Relaxed structures: amorphous Sb50As11Se23S16

A learned potential made each cell by melting and quenching, and DFT then relaxed it at 0 K.

A cell of the glass, with its volume free (As11S16Sb49Se23), relaxed in r2SCAN+rVV10:
99
Lattice="14.2358 0 0 0 14.2358 0 0 0 14.2358" pbc="T T T"
Sb 10.452 13.064 0.819
Se 5.681 13.075 0.873
S 0.096 5.452 1.15
S 11.924 2.26 1.179
Sb 5.612 9.519 1.171
Sb 1.129 3.297 1.665
S 3.416 4.198 1.657
Se 12.447 11.512 1.682
Sb 4.61 2.012 1.818
Se 0.573 9.023 1.772
Sb 3.72 11.578 1.806
Se 11.662 6.989 2.276
Sb 9.729 8.839 2.345
Sb 7.025 5.876 2.382
Se 4.632 7.462 2.357
Se 9.448 4.252 2.463
Sb 7.441 12.672 2.829
Se 0.8 14.05 2.951
Sb 8.397 1.93 3.113
Sb 11.041 0.574 3.325
As 13.409 8.071 3.518
Se 6.561 10.398 3.584
As 8.169 7.578 4.101
As 3.964 13.886 4.125
Sb 11.652 10.053 4.202
Se 12.738 4.017 4.29
S 6.104 4.546 4.25
Sb 2.584 7.993 4.618
Se 1.947 5.362 4.693
Sb 10.05 5.799 4.708
Sb 0.281 12.226 4.79
Se 9.907 12.766 4.814
Se 6.28 13.999 4.796
Sb 0.905 1.602 4.891
Sb 3.127 11.486 5.156
Se 3.459 1.425 5.699
As 8.934 2.504 5.658
Sb 11.653 2.155 5.821
Sb 7.677 4.788 6.201
Se 10.707 8.423 6.226
Sb 14.1 5.426 6.256
Sb 4.792 7.966 6.449
S 14.228 14.066 6.424
S 1.057 8.887 6.513
S 0.106 3.163 7.326
Sb 4.246 5.202 7.287
Sb 10.652 12.751 7.318
As 8.324 0.836 7.355
S 12.743 11.228 7.586
S 3.168 11.93 7.611
Sb 5.688 11.989 7.629
Sb 12.637 8.804 7.958
S 8.868 11.251 7.968
S 10.13 4.193 8.077
As 6.341 2.093 8.156
As 1.939 6.003 8.335
Sb 2.69 8.581 8.408
Sb 2.592 0.645 8.53
Sb 10.335 1.832 8.848
As 5.229 0.058 9.107
S 3.39 2.88 9.239
S 5.725 5.562 9.297
Se 5.878 9.988 9.259
Sb 8.777 7.409 9.611
Sb 13.711 3.342 9.738
Se 12.718 5.734 9.881
Sb 13.798 12.737 10.138
Sb 7.276 3.133 10.456
Sb 10.21 5.033 10.501
Sb 10.9 9.088 10.465
Se 0.794 10.471 10.455
Sb 9.494 11.603 10.466
Sb 2.037 4.537 10.564
Sb 4.784 7.258 10.956
Se 1.741 14.087 11.012
Sb 8.277 0.547 11.235
Sb 6.95 10.719 11.547
Sb 2.93 11.54 11.64
As 5.597 14.21 11.553
As 5.037 2.385 11.869
S 11.621 1.456 12.086
Sb 7.424 7.893 12.088
Se 0.733 7.167 12.177
S 12.549 12.353 12.178
S 4.37 5.663 12.823
Sb 13.538 5.153 13.023
Se 3.705 9.178 13.039
Se 11.182 6.156 13.249
Sb 10.792 8.865 13.396
Se 9.352 11.301 13.449
Se 1.213 2.4 13.463
Sb 10.285 2.843 13.661
Sb 3.207 0.77 13.816
Sb 12.756 0.197 13.873
As 8.308 0.971 13.911
Sb 13.534 10.159 13.895
Sb 6.499 2.988 14.054
Sb 2.627 6.976 14.093
Sb 1.767 12.417 14.135

A cell of the glass, with its volume free (As11S16Sb51Se23), relaxed in r2SCAN+rVV10:
101
Lattice="14.373 0 0 0 14.373 0 0 0 14.373" pbc="T T T"
Sb 8.852 6.961 0.009
S 11.352 2.036 0.247
As 13.899 12.234 0.188
Se 3.299 5.408 0.393
S 8.35 0.244 0.493
Sb 11.275 12.593 0.527
Sb 3.949 10.894 0.607
Sb 0.23 7.805 0.787
Sb 5.885 0.314 0.855
Se 2.685 14.119 0.904
Se 11.085 9.96 0.989
Sb 9.281 2.182 1.731
Sb 8.255 11.639 1.82
As 13.009 5.861 1.986
S 6.706 4.931 2.089
Sb 2.826 7.374 2.065
Sb 13.569 10.216 2.091
Sb 14.085 14.094 2.085
Sb 10.569 6.972 2.357
Sb 7.204 8.998 2.483
S 6.103 12.663 2.517
Sb 5.129 3.194 2.896
As 11.732 13.196 3.087
S 1.444 3.77 3.218
Sb 12.707 2.522 3.365
Sb 3.233 14.345 3.44
As 10.583 0.901 3.754
Se 9.659 4.912 3.81
As 7.229 1.814 3.913
S 1.514 10.479 3.965
As 13.537 6.318 4.344
Sb 5.244 10.266 4.277
As 12.594 8.56 4.415
Sb 2.204 5.783 4.462
Sb 0.928 12.943 4.46
As 8.378 8.692 4.92
Sb 1.963 2.177 5.028
Se 4.51 4.384 5.129
Sb 6.209 13.988 5.055
Sb 8.723 12.519 5.168
Sb 11.71 4.417 5.318
Sb 6.758 6.467 5.447
Se 4.619 7.977 5.443
Se 13.862 1.375 5.455
Sb 0.012 9.988 5.942
As 7.216 10.502 6.12
Sb 7.578 3.002 6.304
Sb 10.685 9.036 6.271
S 1.507 8.242 6.825
Sb 10.269 2.273 7.15
S 10.496 6.775 7.164
Se 11.643 12.416 7.237
Se 2.751 14.297 7.27
Se 6.663 0.854 7.494
S 4.24 11.186 7.633
Se 1.946 4.849 7.715
Sb 9.258 13.868 7.722
S 7.004 6.521 7.891
Sb 0.148 6.662 8.147
Sb 13.642 13.721 8.288
Sb 3.816 2.035 8.411
Sb 4.736 7.101 8.73
Se 12.637 9.061 8.894
Se 0.604 11.544 9.039
Sb 5.587 9.818 9.21
Sb 9.978 10.62 9.23
Sb 1.179 2.894 9.344
Sb 3.04 12.582 9.269
Sb 9.413 3.801 9.589
Sb 11.172 6.915 9.605
Se 6.798 3.66 9.731
Sb 7.803 12.465 9.827
Se 11.968 0.228 10.035
S 1.081 7.223 10.42
Se 9.032 8.2 10.391
S 4.421 0.968 10.496
S 3.909 10.234 10.985
Sb 14.055 9.197 11.131
Se 1.102 0.339 11.215
S 9.553 2.039 11.215
Se 5.697 6.894 11.16
Sb 6.961 1.625 11.324
S 2.391 3.903 11.301
As 11.424 11.376 11.307
As 12.799 3.614 11.365
Sb 9.502 13.107 12.143
Sb 13.196 1.079 12.263
Se 12.354 7.581 12.423
Sb 3.653 8.172 12.383
Sb 0.469 4.755 12.707
Sb 10.27 9.202 12.711
Sb 2.705 1.689 12.852
Se 9.136 4.763 13.011
Sb 5.27 12.751 13.107
Sb 7.665 11.177 13.284
Se 5.713 2.793 13.447
Sb 11.578 4.313 13.734
Se 1.879 10.17 13.677
S 5.293 8.881 14.146
Sb 5.92 5.398 14.175
Se 0.674 2.665 14.29

A cell of the glass, with its volume free (As11S16Sb49Se23), relaxed in r2SCAN+rVV10:
99
Lattice="14.2495 0 0 0 14.2495 0 0 0 14.2495" pbc="T T T"
Sb 11.388 4.062 0.148
Sb 6.333 9.451 0.481
As 12.526 14.131 0.694
Sb 3.791 6.948 0.777
As 7.945 11.583 0.894
Se 4.17 3.011 0.957
S 1.618 5.676 1.056
S 8.612 5.324 1.405
Sb 3.674 11.172 1.616
As 13.717 12.206 1.592
Sb 11.844 10.253 1.787
As 2.315 8.878 1.937
Sb 9.307 7.592 2.04
S 12.633 4.361 2.27
S 6.193 0.124 2.411
As 0.455 2.006 2.412
As 2.434 0.468 2.582
Sb 10.763 0.159 2.711
Sb 2.403 3.972 2.669
Sb 7.156 2.345 2.958
Sb 5.663 6.209 3.001
As 6.978 8.566 2.99
Sb 13.121 7.687 3.34
Sb 9.799 11.672 3.322
Sb 1.843 12.301 3.582
Sb 10.716 4.064 3.778
S 5.163 3.007 4.207
Sb 4.512 11.028 4.394
S 12.522 13.978 4.429
Se 3.702 6.821 4.552
Sb 10.63 6.856 4.557
Sb 6.955 12.634 4.56
S 13.386 9.729 4.657
Sb 3.873 0.911 4.786
Sb 13.932 1.713 4.986
Se 8.536 1.705 5.096
Se 0.191 6.353 5.351
S 12.19 3.38 5.631
S 7.221 5.793 5.607
Sb 8.042 8.099 6.128
Sb 10.62 11.481 6.165
Se 2.789 2.706 6.357
Sb 0.787 8.733 6.364
Sb 6.509 0.621 6.469
Se 8.069 11.074 6.602
Se 1.063 13.491 6.713
Sb 4.956 6.264 6.75
Sb 10.516 14.247 7.136
Se 5.717 8.703 7.235
Sb 2.908 11.711 7.287
Sb 12.692 5.952 7.574
S 2.457 7.138 8.01
S 4.498 13.361 8.13
Sb 0.966 4.617 8.177
Sb 1.916 1.134 8.322
S 14.009 2.373 8.34
Se 6.823 3.668 8.344
Se 13.425 8.316 8.408
As 8.143 14.173 8.457
Sb 9.217 7.428 8.878
S 10.173 2.789 8.956
Sb 6.773 11.954 9.147
Sb 10.827 9.87 9.285
Se 1.424 10.825 9.329
Se 11.839 13.599 9.3
Sb 3.224 8.925 9.541
Sb 4.637 4.313 9.629
Sb 8.069 2.237 10.075
Se 12.188 5.249 10.4
Sb 11.867 1.738 10.504
Sb 7.11 8.648 10.517
S 1.544 4.783 10.565
Se 8.787 10.951 10.717
Se 5.417 6.346 11.078
Se 0.427 0.15 11.256
S 6.184 13.122 11.327
Sb 3.738 12.795 11.354
Se 4.79 2.465 11.494
Se 12.056 9.205 11.545
Sb 10.434 6.83 11.7
Sb 13.623 11.947 11.701
Sb 9.763 0.058 11.816
Se 8.958 4.506 11.964
Sb 14.074 5.667 12.182
Sb 2.625 8.292 12.289
Se 4.25 10.332 12.429
Sb 2.935 3.566 12.962
As 8.033 8.056 13.09
S 13.533 3.472 13.197
As 11.474 12.819 13.169
Sb 7.062 5.551 13.423
Sb 1.392 1.084 13.489
Se 3.656 13.986 13.641
Sb 10.093 10.566 13.686
As 0.897 11.645 13.89
Se 11.775 6.599 14.023
Se 8.956 1.11 14.12
Sb 0.498 9.053 14.142
Sb 6.792 13.865 14.214

A cell of the glass, with its volume free (As11S16Sb51Se23), relaxed in r2SCAN+rVV10:
101
Lattice="14.4062 0 0 0 14.4062 0 0 0 14.4062" pbc="T T T"
Se 6.551 3.17 0.184
Sb 3.652 3.279 0.381
As 0.849 3.718 0.483
Sb 6.399 11.473 0.525
Sb 12.541 1.206 0.564
Se 0.604 10.089 0.742
As 7.903 13.652 0.689
Sb 2.974 11.214 0.852
Sb 4.546 8.742 0.986
As 11.819 11.381 1.037
As 2.777 0.743 1.179
Sb 9.889 6.941 1.243
Se 11.84 5.134 1.485
S 2.858 6.949 1.534
Sb 8.271 9.738 1.883
Sb 10.185 13.258 2.215
Sb 5.971 0.309 2.414
Sb 8.824 2.687 2.411
As 6.116 6.103 2.366
Sb 13.913 2.733 2.607
Sb 0.514 7.934 2.571
S 1.168 0.836 2.761
Sb 13.638 11.486 2.98
Sb 6.078 8.563 3.418
Se 4.961 12.548 3.469
Sb 3.653 5.7 3.56
Se 12.52 9.204 3.552
S 10.971 2.566 3.663
As 8.588 11.701 3.669
S 7.76 1.072 3.986
Sb 7.718 4.85 4.059
Se 0.643 5.586 4.062
Se 1.969 9.523 4.11
Sb 9.629 7.17 4.186
Se 4.222 2.254 4.257
Se 12.086 13.056 4.716
Sb 11.806 5.68 5.305
Sb 1.919 2.091 5.537
Sb 3.39 7.9 5.538
Sb 10.51 11.163 5.523
Sb 10.415 1.629 5.843
Sb 6.119 3.057 5.941
Sb 4.409 11.826 5.943
Sb 13.117 8.058 6.431
S 6.332 10.31 6.358
Se 1.635 14.013 6.353
Se 12.795 2.433 6.621
Se 5.3 5.471 6.64
Sb 1.109 6.434 6.576
S 9.041 3.465 6.752
Se 9.039 12.933 6.902
Sb 8.247 7.208 7.364
S 5.228 13.605 7.405
S 2.831 2.902 7.712
Sb 10.59 5.478 7.942
Se 13.321 10.825 7.939
Se 9.323 9.339 8.311
Sb 7.526 11.316 8.262
Sb 12.755 0.511 8.447
Sb 3.037 14.094 8.54
Sb 0.65 3.639 8.681
Se 12.517 7.196 8.839
Sb 8.107 1.145 8.967
Se 1.594 8.241 9.014
S 2.458 11.714 8.978
Sb 4.772 5.283 9.252
Sb 4.175 8.164 9.284
As 7.262 6.317 9.748
S 0.148 1.479 9.842
Sb 10.738 2.215 9.794
Sb 0.129 12.208 9.767
Sb 11.822 9.977 10.002
Se 10.912 12.494 10.033
Se 6.789 2.816 10.589
S 1.838 4.603 10.611
S 7.655 13.802 10.633
Sb 0.537 6.724 10.876
Se 7.086 8.14 11.205
Sb 8.653 4.599 11.299
Sb 4.725 12.548 11.644
Sb 14.085 10.28 11.881
S 10.749 1.186 12.012
Sb 12.519 4.73 12.015
Se 10.864 6.746 12.108
Sb 4.318 7.933 12.172
S 4.777 5.466 12.376
Se 6.751 11.091 12.4
As 3.514 1.821 12.478
Sb 10.287 12.57 12.517
Sb 7.475 0.94 12.705
Se 9.801 9.913 12.701
S 1.844 7.37 12.794
S 2.969 11.206 12.754
As 14.334 2.17 13.218
As 1.644 0.428 13.367
Sb 13.033 12.563 13.359
As 5.044 0.098 13.461
Sb 6.971 5.607 13.526
Sb 10.782 3.137 13.749
Sb 11.644 8.686 14.004
Sb 13.867 5.943 14.34

A cell of the glass, with its volume free (As11S16Sb49Se23), relaxed in r2SCAN+rVV10:
99
Lattice="14.3489 0 0 0 14.3489 0 0 0 14.3489" pbc="T T T"
Sb 7.663 1.026 0.133
Se 5.006 4.063 0.102
Sb 2.629 1.188 0.286
Sb 9.25 6.132 0.44
Sb 1.616 8.398 0.354
S 9.797 14.198 0.387
Sb 1.94 4.01 1.182
Sb 4.663 9.524 1.447
As 11.108 11.576 1.355
Se 8.465 3.148 1.482
Sb 0.744 10.894 1.548
Se 7.221 7.03 1.798
Se 6.761 11.105 1.865
As 13.895 3.192 2.024
Sb 12.002 9.109 1.971
Sb 13.011 13.318 2.06
Sb 12.981 5.721 2.221
Sb 3.322 11.966 2.203
Sb 6.194 3.939 2.497
Sb 11.312 1.316 2.691
Sb 1.253 6.794 2.653
S 5.439 1.587 2.897
Sb 8.518 9.46 2.874
As 9.859 11.843 3.47
Sb 8.959 0.013 3.775
Se 1.816 0.347 3.758
Sb 14.074 9.637 3.944
Se 3.242 4.335 4.206
S 4.537 7.614 4.294
S 3.056 10.946 4.49
Sb 0.272 3.021 4.624
Sb 3.894 1.821 4.794
Sb 13.399 12.345 4.779
Sb 11.393 4.791 5.006
Se 12.423 1.572 5.079
Se 8.588 3.543 5.138
Se 10.689 7.335 5.09
Sb 8.14 6.836 5.189
S 7.717 9.307 5.2
S 13.821 5.282 5.464
Sb 5.339 11.547 5.486
Sb 5.102 5.476 5.648
As 11.003 11.588 5.64
Sb 3.014 8.543 5.889
Sb 1.915 13.289 6.1
S 4.415 13.655 6.395
Sb 10.022 14.006 6.428
Se 5.826 2.899 6.828
As 7.581 13.019 7.137
Se 1.208 1.075 7.434
Se 4.728 9.841 7.41
S 11.12 4.817 7.525
Se 3.287 6.022 7.537
Sb 8.437 4.014 7.644
S 7.787 6.432 7.657
Se 13.419 9.604 7.726
Sb 12.471 2.81 8.21
Sb 0.217 7.348 8.531
S 8.119 11.409 8.603
Sb 4.012 2.744 8.66
Sb 11.166 8.721 8.724
As 7.417 0.527 8.81
Se 2.007 11.97 9.017
Se 0.232 4.011 9.291
Se 12.83 13.35 9.307
Sb 4.294 7.386 9.62
As 5.107 0.394 9.686
Sb 0.88 14.201 9.759
Se 10.742 2.555 10.105
Sb 4.393 12.142 10.092
Se 12.645 7.174 10.265
Se 1.927 8.305 10.291
Sb 8.863 13.094 10.273
As 5.779 3.813 10.378
S 10.749 10.415 10.472
S 7.232 8.857 10.897
Sb 13.04 11.24 10.967
As 4.071 5.3 11.306
Sb 9.138 7.339 11.347
Sb 14.04 3.216 11.713
Sb 11.503 4.521 12.019
Se 8.385 1.703 12.061
Sb 5.224 1.756 12.065
Se 6.997 12.671 12.062
S 2.758 1.905 12.205
Sb 10.843 0.808 12.592
As 7.888 5.304 12.607
Se 1.196 12.267 12.907
Sb 3.795 12.744 12.912
Sb 4.437 9.901 12.963
Sb 7.323 10.235 12.967
S 12.264 12.281 12.98
Sb 1.086 5.325 13.097
Sb 5.546 6.38 13.323
S 9.953 8.224 13.494
Sb 13.281 8.696 13.72
Sb 0.063 0.082 13.884
S 11.383 2.878 13.888
As 13.007 6.047 13.936

A cell of the glass, with its volume free (As11S16Sb51Se23), relaxed in r2SCAN+rVV10:
101
Lattice="14.3216 0 0 0 14.3216 0 0 0 14.3216" pbc="T T T"
Sb 13.3 2.929 0.182
Se 2.669 0.503 0.517
Se 6.468 2.093 0.613
Sb 0.636 5.282 0.56
Sb 11.935 10.505 0.72
Se 9.545 11.554 0.672
Sb 3.095 7.78 0.8
S 6.486 6.768 1.34
As 13.172 12.769 1.441
Sb 1.272 11.433 1.459
Se 3.531 4.323 1.677
Sb 0.676 1.222 1.973
Sb 5.474 13.031 1.969
Sb 8.455 8.246 2.184
Sb 9.347 14.291 2.239
S 5.908 10.553 2.279
S 0.106 5.175 3.002
Sb 9.821 5.88 3.116
Sb 12.243 7.54 3.163
S 0.556 9.781 3.227
Sb 11.708 2.856 3.383
Se 10.825 9.74 3.357
S 9.399 2.116 3.525
Sb 5.941 3.722 3.482
Sb 1.894 3.389 3.554
Sb 2.58 8.415 3.566
S 4.251 1.883 3.741
Se 3.513 12.737 3.702
Sb 11.751 13.108 3.746
Se 7.325 13.574 3.773
S 12.775 0.897 4.498
Sb 4.479 10.457 4.522
As 7.211 8.546 4.575
Se 4.839 5.811 4.676
Sb 0.126 11.69 5.405
Sb 8.642 10.68 5.508
Se 11.629 4.274 5.574
Sb 8.769 6.681 5.667
S 1.948 0.509 5.821
Se 6.935 2.796 5.757
As 12.926 7.642 5.784
Sb 1.147 6.772 5.985
Sb 4.586 1.356 6.161
As 12.612 9.967 6.375
S 2.323 10.819 6.394
Se 9.963 13.589 6.437
Sb 6.33 5.49 6.805
Sb 0.968 2.602 6.906
Sb 10.094 2.584 6.973
Se 6.731 11.621 7.223
As 3.49 3.567 7.258
Sb 9.759 8.924 7.539
Sb 7.47 14.174 7.514
As 5.619 8.072 7.604
S 13.904 12.802 7.609
Sb 1.958 8.83 7.874
Sb 1.868 13.67 8.128
Se 0.464 5.374 8.266
Sb 12.224 5.905 8.253
S 11.99 1.916 8.411
Sb 13.726 10.016 8.811
Se 9.218 4.186 8.888
Sb 10.865 13.438 8.857
S 0.957 1.415 9.109
As 7.608 8.258 9.058
As 4.264 6.797 9.248
Se 5.155 0.415 9.297
Se 10.248 10.861 9.386
S 8.677 14.289 9.687
Sb 3.889 2.681 9.765
Se 12.428 7.938 9.918
Sb 7.471 10.822 9.883
Se 4.571 10.8 9.966
Sb 11.499 3.726 10.146
Sb 5.885 4.816 10.182
Se 1.6 12.516 10.832
Sb 0.213 6.458 11.351
Sb 4.387 8.216 11.544
Sb 12.702 0.4 11.637
Sb 1.62 8.998 11.592
Sb 4.148 12.773 11.574
Se 2.149 4.641 11.994
Se 14.259 2.446 12.159
Se 10.824 5.861 12.337
S 7.898 9.738 12.338
As 9.618 2.236 12.365
Se 12.582 11.105 12.41
Sb 7.059 1.375 12.484
Sb 9.635 12.624 12.612
Sb 4.534 5.478 12.69
Sb 0.078 12.899 13.005
S 7.266 13.341 13.107
Sb 9.485 8.24 13.415
As 10.909 0.537 13.638
Sb 7.562 6.085 13.571
Sb 13.165 7.291 13.813
S 3.76 11.489 13.764
Sb 4.057 2.632 14.031
Sb 9.81 4.273 14.173
As 0.975 9.081 14.205
Sb 5.251 9.598 14.24
